Relaxed point defects in BiSc3S6 (C2/c)

Each is one defect in a periodic cell, named by the atoms that it adds and removes. Nearby atoms may have rearranged, and its site needn't be the most stable one. Unless it was free, the lattice is the bulk crystal's, which may come from another functional.

S in place of one Sc atom (Bi6S37Sc17, charge -5), loosely relaxed in r2SCAN+rVV10:
60
Lattice="-0.2806 0 -10.6897 -0.1403 11.1331 -5.3449 11.4401 0 -5.0485" pbc="T T T"
S 9.886 8.319 -17.436
Sc 8.271 6.513 -17.275
Sc 8.207 10.148 -17.276
S 6.39 8.281 -17.186
S 10.137 4.631 -17.028
S 8.303 6.505 -14.668
S 8.055 10.137 -14.684
S 1.168 11.094 -14.671
Sc 6.287 8.246 -14.587
Bi 10.279 8.443 -14.646
Sc 10.38 0.79 -14.367
Sc 10.206 4.732 -14.409
S 4.467 6.455 -14.434
Bi 1.817 8.508 -14.436
S 4.592 10.108 -14.442
S 8.515 2.821 -14.308
S 2.39 0.978 -12.097
S 10.026 8.589 -12.112
Sc 0.669 2.856 -12.047
S 2.597 4.641 -12.047
S 6.285 8.266 -12.014
Bi 4.486 2.682 -11.868
Sc 4.486 6.45 -11.907
Sc 4.479 10.106 -11.894
S 10.122 0.928 -11.802
S 10.248 4.636 -11.802
S 6.602 0.955 -11.718
Sc 8.379 2.793 -11.747
S 6.442 4.61 -11.726
S 2.685 8.258 -11.691
S 11.142 8.679 -9.653
S 0.55 2.978 -9.475
S 4.608 6.462 -9.31
Bi 6.77 8.378 -9.27
S 4.421 10.087 -9.299
Sc 6.462 0.83 -9.165
S 8.258 2.744 -9.173
S 4.691 2.727 -9.098
Sc 6.458 4.642 -9.129
S 8.374 6.283 -9.11
Sc 2.641 8.247 -9.1
S 0.973 10.169 -9.117
S 0.681 6.48 -9.039
S 8.347 10.54 -9.043
Bi 0.889 2.812 -6.694
S 6.415 0.838 -6.597
S 2.896 4.551 -6.575
S 2.444 8.252 -6.56
S 2.937 0.892 -6.463
Sc 4.682 2.748 -6.517
S 6.554 4.601 -6.536
Bi 8.488 2.702 -6.358
Sc 0.668 10.127 -6.433
S 10.657 0.99 -6.259
Sc 0.226 6.852 -6.32
S 4.705 2.693 -3.961
Sc 2.947 4.637 -4.002
S 0.947 5.986 -4.041
Sc 2.85 0.857 -3.909
S 1.08 2.703 -3.919

S in place of one Sc atom (Bi6S37Sc17, charge -2, atomic moments summing to 0.7 μB), loosely relaxed in r2SCAN+rVV10:
60
Lattice="-0.2806 0 -10.6897 -0.1403 11.1331 -5.3449 11.4401 0 -5.0485" pbc="T T T"
S 10.028 8.299 -17.153
Sc 8.268 10.225 -17.168
Sc 8.228 6.485 -17.105
S 10.097 4.615 -16.982
S 6.448 8.314 -17.048
S 10.61 1.03 -15.807
Bi 2.457 8.378 -14.608
S 0.476 10.055 -14.621
S 8.315 6.541 -14.522
Sc 6.344 8.28 -14.483
S 8.076 10.175 -14.548
Sc 10.167 4.66 -14.383
S 4.547 6.389 -14.432
Bi 10.258 8.448 -14.391
S 4.615 10.168 -14.449
S 8.26 3.073 -14.24
S 2.395 0.95 -12.056
S 2.558 4.652 -12.068
Sc 0.621 2.797 -12.029
Bi 4.518 2.76 -11.89
Sc 4.515 6.454 -11.863
S 6.303 8.31 -11.91
Sc 4.492 10.146 -11.883
S 10.307 4.649 -11.788
S 2.72 8.28 -11.805
S 6.615 0.931 -11.726
S 10.082 0.953 -11.671
Sc 8.402 2.794 -11.744
S 6.435 4.675 -11.689
S 10.443 8.333 -11.6
S 0.743 3.092 -9.478
S 4.532 6.427 -9.291
S 4.414 10.166 -9.309
Sc 6.509 0.941 -9.153
S 8.223 2.835 -9.159
S 0.701 6.488 -9.221
Sc 2.694 8.26 -9.231
S 0.989 10.142 -9.209
S 4.683 2.787 -9.113
Sc 6.468 4.655 -9.137
Bi 6.633 8.443 -9.129
S 8.458 6.422 -8.996
Sc 10.379 8.318 -9.029
S 8.627 10.149 -9.01
S 10.523 0.908 -7.136
Bi 0.691 2.624 -6.758
S 2.555 8.339 -6.672
S 6.337 0.924 -6.584
Sc 4.593 2.815 -6.552
Sc 0.809 6.467 -6.638
S 2.901 0.91 -6.509
S 2.734 4.646 -6.532
S 6.551 4.656 -6.506
Sc 0.726 10.287 -6.546
Bi 8.384 2.752 -6.185
S 0.851 6.411 -4.062
S 4.605 2.784 -3.993
Sc 2.841 4.657 -3.96
Sc 2.8 0.923 -3.94
S 1.07 2.828 -3.931

S in place of one Sc atom (Bi6S37Sc17, charge -4, atomic moments summing to 0.7 μB), relaxed in r2SCAN+rVV10:
60
Lattice="-0.2806 0 -10.6897 -0.1403 11.1331 -5.3449 11.4401 0 -5.0485" pbc="T T T"
S 9.971 8.332 -17.395
Sc 8.283 6.505 -17.267
S 6.426 8.288 -17.164
Sc 8.218 10.172 -17.249
S 10.148 4.633 -17.016
S 8.297 6.499 -14.663
Bi 10.275 8.425 -14.689
Sc 6.301 8.261 -14.573
S 8.063 10.14 -14.644
S 1.07 10.979 -14.637
S 4.41 6.496 -14.451
Bi 1.967 8.425 -14.489
S 4.579 10.109 -14.451
Sc 10.334 0.801 -14.371
Sc 10.215 4.714 -14.4
S 8.501 2.829 -14.303
S 2.392 0.964 -12.085
Sc 0.663 2.842 -12.031
S 2.597 4.633 -12.035
S 6.283 8.268 -12.004
S 10.093 8.494 -12.028
Bi 4.497 2.693 -11.864
Sc 4.484 6.449 -11.901
Sc 4.48 10.118 -11.897
S 10.114 0.94 -11.793
S 10.263 4.639 -11.792
S 6.608 0.956 -11.706
Sc 8.374 2.804 -11.742
S 6.438 4.628 -11.731
S 2.682 8.265 -11.733
S 11.035 8.699 -9.836
S 0.552 2.942 -9.463
S 4.591 6.468 -9.313
S 4.406 10.096 -9.31
Sc 6.459 0.846 -9.16
S 8.252 2.754 -9.17
Sc 2.638 8.253 -9.151
Bi 6.742 8.377 -9.249
S 4.689 2.74 -9.092
Sc 6.463 4.652 -9.126
S 8.38 6.302 -9.095
S 0.691 6.476 -9.085
S 0.951 10.17 -9.141
S 8.341 10.526 -9.012
Bi 0.875 2.792 -6.687
S 6.4 0.856 -6.592
S 2.851 4.58 -6.551
S 2.485 8.259 -6.594
S 2.931 0.901 -6.47
Sc 4.664 2.767 -6.519
S 6.547 4.62 -6.533
Sc 0.708 10.15 -6.47
Bi 8.478 2.713 -6.362
Sc 0.364 6.771 -6.368
S 10.643 0.973 -6.264
S 4.683 2.703 -3.959
Sc 2.931 4.627 -3.98
S 0.948 6.058 -3.979
Sc 2.831 0.864 -3.913
S 1.065 2.727 -3.906

S in place of one Bi atom (Bi5S37Sc18, charge +1), loosely relaxed in r2SCAN+rVV10:
60
Lattice="-0.2806 0 -10.6897 -0.1403 11.1331 -5.3449 11.4401 0 -5.0485" pbc="T T T"
Sc 8.251 6.484 -17.148
S 10.047 8.273 -17.117
S 10.158 4.664 -16.977
S 6.466 8.295 -17.019
Sc 8.292 10.151 -17.04
S 0.298 10.085 -14.949
Bi 2.54 8.419 -14.692
S 4.486 6.486 -14.505
Sc 6.37 8.419 -14.469
S 4.63 10.231 -14.483
S 8.167 10.155 -14.511
Sc 10.219 0.893 -14.448
S 8.409 2.807 -14.37
Sc 10.234 4.513 -14.417
S 8.585 6.651 -14.348
S 10.236 7.986 -14.084
S 2.37 0.935 -12.08
Sc 0.655 2.83 -12.021
S 2.569 4.673 -12.035
S 10.318 8.302 -12.022
S 10.132 0.938 -11.875
Bi 4.533 2.732 -11.901
Sc 4.503 6.493 -11.914
S 2.721 8.337 -11.893
S 6.298 8.332 -11.912
Sc 4.513 10.212 -11.913
Sc 8.375 2.806 -11.786
S 6.459 4.668 -11.765
S 10.311 4.663 -11.843
S 6.665 0.927 -11.738
S 0.608 2.789 -9.439
S 4.512 6.482 -9.329
S 0.442 6.649 -9.335
Sc 2.645 8.417 -9.347
S 0.875 10.186 -9.332
S 4.398 10.216 -9.334
Sc 6.592 0.922 -9.163
S 8.318 2.848 -9.236
Sc 6.486 4.662 -9.176
S 4.748 2.81 -9.125
Bi 6.483 8.404 -9.124
S 8.461 6.474 -9.024
S 8.645 10.133 -8.983
Sc 10.343 8.245 -8.835
S 2.515 8.3 -6.78
Sc 0.768 10.234 -6.838
S 6.398 0.953 -6.588
Bi 0.783 2.709 -6.639
Sc 4.673 2.832 -6.563
S 2.715 4.681 -6.553
S 6.591 4.703 -6.564
Sc 0.823 6.409 -6.643
S 2.927 0.967 -6.538
Bi 8.503 2.74 -6.475
S 10.617 0.965 -6.335
S 0.847 6.488 -4.125
Sc 2.747 0.938 -3.965
S 4.574 2.829 -4.002
S 0.999 2.849 -3.887
Sc 2.824 4.666 -3.929

Sc in place of one S atom (Bi6S35Sc19, charge +1), relaxed in r2SCAN+rVV10:
60
Lattice="-0.2806 0 -10.6897 -0.1403 11.1331 -5.3449 11.4401 0 -5.0485" pbc="T T T"
Sc 8.226 10.136 -17.252
Sc 8.227 6.475 -17.232
S 10.006 8.308 -17.246
Sc 4.44 10.058 -17.167
S 6.385 8.298 -17.11
S 10.249 4.61 -17.026
S 0.383 10.138 -14.782
S 8.112 10.197 -14.652
S 8.347 6.451 -14.609
Sc 6.412 8.238 -14.585
S 4.586 10.191 -14.637
Sc 10.246 4.628 -14.45
S 4.422 6.424 -14.517
Bi 2.359 8.243 -14.502
Bi 10.201 8.416 -14.471
Sc 10.203 0.861 -14.437
S 8.442 2.812 -14.4
S 6.348 8.289 -12.152
Sc 4.602 10.132 -12.09
S 2.641 0.765 -12.029
Sc 0.681 2.828 -11.958
S 2.566 4.708 -12.02
S 10.05 0.947 -11.856
Bi 4.525 2.923 -11.869
Sc 8.397 2.858 -11.853
Sc 4.599 6.571 -11.942
S 6.461 0.829 -11.831
S 10.325 4.597 -11.841
S 6.489 4.727 -11.776
S 2.739 8.358 -11.846
S 10.517 8.274 -11.698
S 0.611 2.772 -9.421
S 8.284 2.835 -9.302
S 4.764 6.958 -9.336
Sc 2.548 8.181 -9.311
Bi 5.379 9.609 -9.299
Sc 6.543 0.988 -9.215
Sc 6.622 4.864 -9.171
S 0.738 6.426 -9.24
S 0.993 10.166 -9.214
S 4.785 2.94 -9.122
Sc 10.223 8.304 -9.14
S 8.62 10.197 -9.08
S 8.528 6.442 -9.026
S 6.418 0.928 -6.672
Bi 0.829 2.649 -6.663
Sc 0.796 6.388 -6.66
S 2.693 8.321 -6.669
Sc 4.7 2.829 -6.577
S 6.62 4.653 -6.58
Sc 0.806 10.159 -6.641
S 3.005 0.887 -6.481
Bi 8.565 2.74 -6.509
S 2.74 4.612 -6.531
S 10.722 0.937 -6.335
S 0.821 6.36 -4.072
S 4.643 2.737 -3.982
Sc 2.846 0.893 -3.945
Sc 2.837 4.61 -3.941
S 1.09 2.717 -3.836

Sc in place of one S atom (Bi6S35Sc19, charge +3), loosely relaxed in r2SCAN+rVV10:
60
Lattice="-0.2806 0 -10.6897 -0.1403 11.1331 -5.3449 11.4401 0 -5.0485" pbc="T T T"
Sc 8.247 6.444 -17.161
S 10.032 8.289 -17.236
Sc 8.221 10.131 -17.168
S 6.443 8.28 -17.092
S 10.177 4.642 -17.002
S 0.38 10.182 -14.779
S 8.308 6.467 -14.57
Bi 2.538 8.418 -14.636
S 8.175 10.112 -14.559
Sc 10.222 0.897 -14.452
S 4.44 6.437 -14.525
Sc 6.365 8.24 -14.527
Bi 10.228 8.46 -14.487
S 4.671 10.186 -14.507
S 8.459 2.776 -14.386
Sc 10.144 4.643 -14.423
S 2.372 0.938 -12.046
Sc 0.62 2.76 -12.039
Sc 4.557 6.47 -11.96
S 10.091 0.895 -11.876
S 2.605 4.607 -11.907
S 6.316 8.3 -11.945
Sc 4.5 10.179 -11.931
Sc 8.358 2.814 -11.817
S 10.285 4.636 -11.842
S 2.74 8.292 -11.839
S 6.65 0.904 -11.736
S 6.425 4.601 -11.748
S 10.439 8.299 -11.688
Bi 4.591 2.633 -11.365
S 0.68 2.851 -9.42
Sc 2.541 4.665 -9.333
S 4.49 6.348 -9.344
S 0.804 6.422 -9.251
Sc 2.681 8.408 -9.28
S 0.925 10.223 -9.263
S 4.449 10.207 -9.338
Sc 6.647 0.796 -9.199
S 8.266 2.788 -9.247
Sc 6.68 4.743 -9.224
Bi 6.573 8.467 -9.177
S 8.497 6.46 -9.082
Sc 10.396 8.284 -9.112
S 8.605 10.157 -9.064
S 6.36 0.963 -6.692
S 2.716 4.587 -6.693
S 6.538 4.654 -6.677
S 2.577 8.294 -6.719
Sc 0.809 10.19 -6.679
Sc 0.749 6.489 -6.615
S 2.938 0.971 -6.528
Bi 0.69 2.615 -6.54
Bi 8.497 2.737 -6.471
Sc 4.681 2.81 -6.396
S 10.608 0.928 -6.308
S 0.898 6.443 -4.079
S 4.567 2.885 -3.991
Sc 2.857 0.992 -3.905
S 1.014 2.845 -3.877
Sc 2.824 4.664 -3.932

Sc in place of one S atom (Bi6S35Sc19, charge +5), loosely relaxed in r2SCAN+rVV10:
60
Lattice="-0.2806 0 -10.6897 -0.1403 11.1331 -5.3449 11.4401 0 -5.0485" pbc="T T T"
Sc 8.241 6.432 -17.182
S 9.972 8.305 -17.249
S 6.31 8.393 -17.16
Sc 8.268 10.2 -17.209
S 10.151 4.676 -17.045
Sc 4.429 10.192 -17.041
S 0.427 10.21 -14.771
S 8.311 6.514 -14.61
Sc 6.44 8.21 -14.562
S 4.577 10.206 -14.601
S 8.083 10.174 -14.637
Sc 10.249 0.956 -14.467
S 4.443 6.475 -14.504
Bi 2.347 8.258 -14.465
Bi 10.243 8.484 -14.474
S 8.408 2.806 -14.417
Sc 10.174 4.635 -14.445
S 2.665 0.784 -12.112
Sc 4.524 10.265 -12.137
Sc 0.62 2.947 -11.965
S 2.552 4.761 -12.038
S 6.312 8.403 -12.037
S 10.051 0.966 -11.886
Sc 8.387 2.874 -11.877
Bi 4.503 2.954 -11.911
Sc 4.552 6.505 -11.931
S 6.44 0.821 -11.825
S 6.494 4.729 -11.803
S 10.273 4.655 -11.838
S 10.524 8.326 -11.684
S 2.826 8.408 -11.728
S 0.592 2.843 -9.449
Bi 6.597 8.415 -9.366
S 8.313 2.827 -9.317
S 4.622 6.485 -9.336
Sc 2.53 7.95 -9.26
Sc 6.584 1.018 -9.189
Sc 6.485 4.64 -9.197
S 0.673 6.406 -9.228
S 1.155 10.076 -9.219
S 4.725 2.805 -9.139
S 8.362 6.57 -9.149
Sc 10.381 8.39 -9.127
S 8.631 10.224 -9.102
Bi 0.776 2.737 -6.703
S 2.798 8.373 -6.669
Sc 0.844 10.179 -6.653
S 6.379 0.907 -6.632
Sc 4.656 2.858 -6.565
S 6.616 4.662 -6.607
Sc 0.727 6.388 -6.626
Bi 8.537 2.718 -6.5
S 2.701 4.669 -6.55
S 2.95 0.908 -6.443
S 10.763 0.974 -6.352
Sc 2.64 1.101 -3.956
S 4.556 2.785 -3.997
Sc 2.822 4.678 -3.961
S 0.783 6.417 -4.049
S 0.958 2.861 -3.853

Sc in place of one S atom (Bi6S35Sc19, charge -1), loosely relaxed in r2SCAN+rVV10:
60
Lattice="-0.2806 0 -10.6897 -0.1403 11.1331 -5.3449 11.4401 0 -5.0485" pbc="T T T"
Sc 8.2 6.489 -17.253
S 9.999 8.302 -17.26
Sc 8.21 10.13 -17.267
Sc 4.424 10.099 -17.215
S 6.369 8.32 -17.091
S 10.25 4.634 -17.012
S 0.359 10.13 -14.79
S 8.132 10.18 -14.652
S 8.368 6.465 -14.632
S 4.612 10.194 -14.609
S 4.406 6.442 -14.513
Bi 2.382 8.26 -14.467
Sc 6.416 8.254 -14.536
Bi 10.277 8.409 -14.483
Sc 10.184 0.849 -14.444
S 8.455 2.81 -14.41
Sc 10.273 4.629 -14.444
S 2.551 4.689 -12.057
S 6.364 8.301 -12.078
S 2.56 0.83 -11.983
Sc 0.702 2.817 -11.98
Sc 4.64 10.131 -11.987
S 10.07 0.916 -11.868
Bi 4.531 2.912 -11.914
Sc 4.631 6.541 -11.896
S 6.537 0.886 -11.778
Sc 8.415 2.838 -11.834
S 10.339 4.608 -11.835
S 6.53 4.685 -11.831
S 2.781 8.338 -11.804
S 10.502 8.278 -11.71
S 0.606 2.759 -9.42
S 4.558 6.374 -9.408
S 8.317 2.835 -9.308
Sc 2.799 8.162 -9.26
Sc 6.568 0.982 -9.197
S 4.781 2.831 -9.156
Sc 6.543 4.845 -9.212
S 0.758 6.435 -9.226
S 1.048 10.117 -9.197
Bi 5.065 10.13 -9.227
Sc 10.197 8.291 -9.146
S 8.595 10.183 -9.09
S 8.503 6.432 -9.039
S 6.445 0.973 -6.681
Bi 0.84 2.634 -6.664
Sc 0.793 6.402 -6.67
Sc 0.807 10.152 -6.652
Sc 4.696 2.834 -6.605
S 2.716 4.617 -6.557
S 6.614 4.661 -6.598
S 2.718 8.317 -6.621
S 2.998 0.911 -6.522
Bi 8.57 2.763 -6.521
S 10.716 0.927 -6.345
S 0.814 6.397 -4.08
Sc 2.904 0.871 -3.956
S 4.626 2.85 -4.022
Sc 2.807 4.616 -3.951
S 1.075 2.727 -3.838

Sc in place of one S atom (Bi6S35Sc19, charge -3), loosely relaxed in r2SCAN+rVV10:
60
Lattice="-0.2806 0 -10.6897 -0.1403 11.1331 -5.3449 11.4401 0 -5.0485" pbc="T T T"
Sc 8.123 6.513 -17.212
S 9.963 8.377 -17.154
Sc 8.174 10.245 -17.163
S 6.416 8.425 -17.122
S 10.092 4.677 -17.036
Bi 4.215 6.778 -14.837
S 0.39 10.215 -14.718
Sc 6.241 4.685 -14.604
S 8.208 6.546 -14.588
S 8.145 10.36 -14.589
Sc 10.153 4.763 -14.45
Sc 6.34 8.53 -14.496
S 4.567 10.343 -14.481
Sc 10.273 0.855 -14.435
S 8.276 2.929 -14.433
Bi 10.288 8.548 -14.398
S 2.305 0.992 -12.053
Sc 0.584 2.895 -12.015
S 2.451 4.697 -11.985
Sc 4.34 10.199 -11.985
S 10 1.026 -11.895
S 6.334 4.693 -11.875
S 10.183 4.708 -11.89
Sc 4.355 6.592 -11.897
S 6.215 8.397 -11.944
S 6.55 1.022 -11.752
Sc 8.269 2.91 -11.829
S 2.627 8.376 -11.773
Bi 4.321 2.705 -11.738
S 10.398 8.393 -11.635
S 0.467 2.879 -9.448
S 8.255 2.928 -9.268
S 0.64 6.516 -9.255
S 4.558 6.526 -9.288
Sc 2.619 8.375 -9.258
S 4.35 10.283 -9.348
Bi 6.487 8.483 -9.216
Sc 6.41 0.99 -9.145
S 4.686 2.938 -9.088
S 8.397 6.565 -9.116
S 0.871 10.264 -9.14
Sc 6.457 4.765 -9.044
Sc 10.418 8.309 -9.028
S 8.602 10.247 -9.044
Bi 0.715 2.791 -6.679
S 2.541 8.293 -6.739
S 6.323 1.001 -6.559
Bi 8.552 2.628 -6.6
Sc 0.742 6.555 -6.617
S 2.844 1.045 -6.504
Sc 4.628 2.935 -6.509
S 2.601 4.678 -6.529
S 6.58 4.683 -6.496
Sc 0.881 10.108 -6.533
S 10.611 0.946 -6.315
S 0.629 6.435 -4.124
Sc 2.825 1.057 -3.967
S 0.926 2.786 -3.883
S 4.579 2.964 -3.915
Sc 2.531 4.805 -3.91

Sc in place of one S atom (Bi6S35Sc19, charge +2, atomic moments summing to 0.6 μB), loosely relaxed in r2SCAN+rVV10:
60
Lattice="-0.2806 0 -10.6897 -0.1403 11.1331 -5.3449 11.4401 0 -5.0485" pbc="T T T"
Sc 8.252 6.448 -17.158
S 10.024 8.296 -17.234
Sc 8.221 10.13 -17.176
S 6.443 8.282 -17.097
S 10.178 4.647 -17.009
S 0.382 10.182 -14.782
S 8.309 6.462 -14.568
Bi 2.519 8.404 -14.639
S 8.163 10.121 -14.563
Sc 10.228 0.9 -14.459
S 4.446 6.446 -14.521
Sc 6.366 8.24 -14.529
Bi 10.243 8.449 -14.48
S 4.668 10.184 -14.506
S 8.467 2.783 -14.382
Sc 10.172 4.652 -14.425
S 2.376 0.938 -12.048
Sc 0.635 2.779 -12.035
Sc 4.529 6.449 -11.955
S 10.089 0.896 -11.876
S 2.59 4.613 -11.92
S 6.298 8.291 -11.95
Sc 4.498 10.185 -11.929
Sc 8.35 2.816 -11.816
S 10.284 4.629 -11.841
S 2.739 8.297 -11.845
S 6.642 0.912 -11.735
S 6.43 4.61 -11.749
S 10.454 8.3 -11.693
Bi 4.568 2.671 -11.362
S 0.689 2.842 -9.417
Sc 2.585 4.641 -9.288
S 0.797 6.425 -9.259
S 4.507 6.369 -9.34
Sc 2.671 8.387 -9.282
S 0.927 10.221 -9.263
S 4.441 10.198 -9.342
Sc 6.634 0.805 -9.202
S 8.26 2.79 -9.243
Sc 6.652 4.734 -9.217
Bi 6.578 8.48 -9.184
S 8.479 6.453 -9.082
Sc 10.42 8.252 -9.139
S 8.613 10.159 -9.065
S 6.351 0.976 -6.694
S 2.713 4.597 -6.664
S 6.548 4.656 -6.665
S 2.6 8.295 -6.721
Sc 0.815 10.179 -6.68
Sc 0.799 6.443 -6.615
S 2.93 0.963 -6.532
Bi 0.692 2.611 -6.533
Bi 8.499 2.737 -6.464
Sc 4.652 2.83 -6.403
S 10.619 0.931 -6.31
S 4.568 2.865 -3.99
Sc 2.814 4.666 -3.991
S 0.876 6.463 -4.036
Sc 2.863 1 -3.904
S 1.001 2.832 -3.879

Sc in place of one S atom (Bi6S35Sc19, charge +4, atomic moments summing to 0.5 μB), loosely relaxed in r2SCAN+rVV10:
60
Lattice="-0.2806 0 -10.6897 -0.1403 11.1331 -5.3449 11.4401 0 -5.0485" pbc="T T T"
S 9.983 8.311 -17.251
Sc 8.25 6.437 -17.214
S 6.306 8.387 -17.157
Sc 8.266 10.194 -17.216
Sc 4.425 10.177 -17.102
S 10.175 4.668 -17.045
S 0.39 10.186 -14.772
S 8.319 6.51 -14.617
Sc 6.428 8.218 -14.563
S 4.577 10.199 -14.612
S 8.082 10.171 -14.638
Sc 10.227 0.936 -14.466
S 4.434 6.473 -14.505
Bi 2.337 8.27 -14.463
Bi 10.249 8.467 -14.476
S 8.42 2.821 -14.412
Sc 10.206 4.645 -14.448
S 2.653 0.791 -12.087
Sc 4.527 10.236 -12.093
Sc 0.627 2.925 -11.96
S 2.551 4.745 -12.04
S 6.305 8.386 -12.034
S 10.049 0.969 -11.884
Sc 8.385 2.882 -11.873
Bi 4.518 2.95 -11.899
Sc 4.537 6.506 -11.933
S 6.449 0.825 -11.831
S 6.498 4.74 -11.804
S 10.29 4.651 -11.844
S 2.788 8.388 -11.758
S 10.517 8.316 -11.694
S 0.595 2.823 -9.439
Bi 6.396 8.529 -9.35
S 8.316 2.824 -9.313
S 4.596 6.478 -9.341
Sc 2.576 8.052 -9.26
Sc 6.574 1.012 -9.197
Sc 6.531 4.687 -9.193
S 0.719 6.436 -9.238
S 1.115 10.12 -9.214
S 4.745 2.832 -9.133
S 8.365 6.571 -9.098
Sc 10.325 8.338 -9.135
S 8.607 10.216 -9.096
Bi 0.792 2.729 -6.686
S 2.768 8.364 -6.659
S 6.388 0.911 -6.643
Sc 4.672 2.855 -6.567
S 2.714 4.663 -6.551
S 6.621 4.657 -6.597
Sc 0.754 6.401 -6.645
Sc 0.829 10.177 -6.647
S 2.962 0.91 -6.452
Bi 8.542 2.72 -6.499
S 10.751 0.966 -6.351
S 0.791 6.407 -4.063
Sc 2.72 1.061 -3.952
S 4.592 2.797 -3.992
Sc 2.824 4.662 -3.962
S 1.001 2.815 -3.843

Sc in place of one S atom (Bi6S35Sc19, charge -2, atomic moments summing to 0.7 μB), loosely relaxed in r2SCAN+rVV10:
60
Lattice="-0.2806 0 -10.6897 -0.1403 11.1331 -5.3449 11.4401 0 -5.0485" pbc="T T T"
Sc 8.165 6.552 -17.205
S 9.975 8.38 -17.162
Sc 8.175 10.255 -17.163
S 6.428 8.419 -17.114
S 10.093 4.687 -17.034
Bi 4.218 6.773 -14.836
S 0.404 10.212 -14.716
Sc 6.243 4.702 -14.565
S 8.197 6.531 -14.582
S 8.143 10.364 -14.586
Sc 6.337 8.546 -14.492
S 4.558 10.34 -14.483
Sc 10.281 0.852 -14.438
S 8.273 2.932 -14.428
Sc 10.169 4.749 -14.448
Bi 10.284 8.545 -14.398
S 2.322 0.999 -12.044
Sc 0.583 2.894 -12.006
S 2.449 4.701 -11.988
Sc 4.335 10.197 -11.984
S 10.01 1.02 -11.893
S 6.342 4.704 -11.865
S 10.176 4.707 -11.888
Sc 4.341 6.606 -11.886
S 6.21 8.4 -11.941
S 6.55 1.023 -11.759
Bi 4.334 2.733 -11.757
Sc 8.286 2.891 -11.83
S 2.618 8.378 -11.78
S 10.402 8.393 -11.636
S 0.475 2.873 -9.442
S 8.241 2.925 -9.271
S 0.635 6.515 -9.255
S 4.563 6.518 -9.289
Sc 2.619 8.362 -9.262
S 4.343 10.281 -9.346
Sc 6.406 0.979 -9.153
Bi 6.479 8.495 -9.209
S 0.861 10.251 -9.154
S 4.674 2.938 -9.095
Sc 6.463 4.772 -9.099
S 8.389 6.557 -9.088
Sc 10.443 8.325 -9.046
S 8.609 10.241 -9.044
Bi 0.705 2.803 -6.673
S 2.543 8.293 -6.744
S 6.314 1.011 -6.572
Bi 8.555 2.633 -6.597
Sc 0.748 6.552 -6.619
S 2.841 1.05 -6.487
Sc 4.601 2.915 -6.528
S 2.612 4.675 -6.529
S 6.585 4.685 -6.5
Sc 0.885 10.11 -6.53
S 10.616 0.947 -6.314
S 0.624 6.43 -4.127
Sc 2.782 1.02 -3.947
S 0.919 2.782 -3.874
S 4.563 2.94 -3.928
Sc 2.52 4.805 -3.912

Bi in place of one S atom (Bi7S35Sc18, charge -1), loosely relaxed in r2SCAN+rVV10:
60
Lattice="-0.2806 0 -10.6897 -0.1403 11.1331 -5.3449 11.4401 0 -5.0485" pbc="T T T"
Sc 8.248 6.505 -17.153
S 10.034 8.341 -17.223
Sc 8.239 10.225 -17.152
S 6.495 8.372 -17.075
S 10.168 4.67 -17.025
Bi 4.743 6.176 -14.778
S 0.334 10.22 -14.784
S 8.338 6.505 -14.561
Bi 2.674 8.228 -14.632
S 8.212 10.3 -14.572
Sc 10.216 0.934 -14.451
Bi 10.273 8.394 -14.457
Sc 6.474 8.453 -14.463
S 4.661 10.233 -14.451
S 8.415 2.842 -14.394
Sc 10.213 4.672 -14.438
S 2.378 0.945 -12.038
Sc 0.642 2.825 -12.002
S 2.515 4.662 -12.006
S 10.082 0.964 -11.879
Bi 4.471 2.756 -11.898
S 10.269 4.67 -11.85
S 6.294 8.346 -11.909
Sc 4.498 10.203 -11.886
S 6.61 0.964 -11.752
Sc 8.342 2.847 -11.819
S 6.448 4.66 -11.751
Sc 4.483 6.496 -11.841
S 2.722 8.319 -11.816
S 10.418 8.322 -11.67
S 0.556 2.822 -9.444
S 8.31 2.842 -9.255
S 0.733 6.456 -9.254
S 4.58 6.462 -9.257
Sc 2.66 8.296 -9.259
S 4.382 10.189 -9.311
Sc 6.52 0.971 -9.171
Sc 6.515 4.682 -9.187
Bi 6.517 8.421 -9.157
S 0.918 10.171 -9.217
S 4.722 2.838 -9.117
Sc 10.374 8.351 -9.103
S 8.451 6.489 -9.046
S 8.6 10.209 -9.046
Bi 0.755 2.73 -6.685
Sc 0.764 6.479 -6.659
S 2.544 8.312 -6.725
S 6.38 0.967 -6.589
S 6.607 4.653 -6.605
Sc 0.779 10.187 -6.621
S 2.897 0.953 -6.513
Bi 8.524 2.737 -6.481
Sc 4.629 2.832 -6.544
S 2.658 4.628 -6.529
S 10.617 0.945 -6.333
S 0.803 6.472 -4.082
S 4.515 2.75 -3.986
Sc 2.754 0.926 -3.926
S 0.913 2.732 -3.88
Sc 2.627 4.622 -3.917
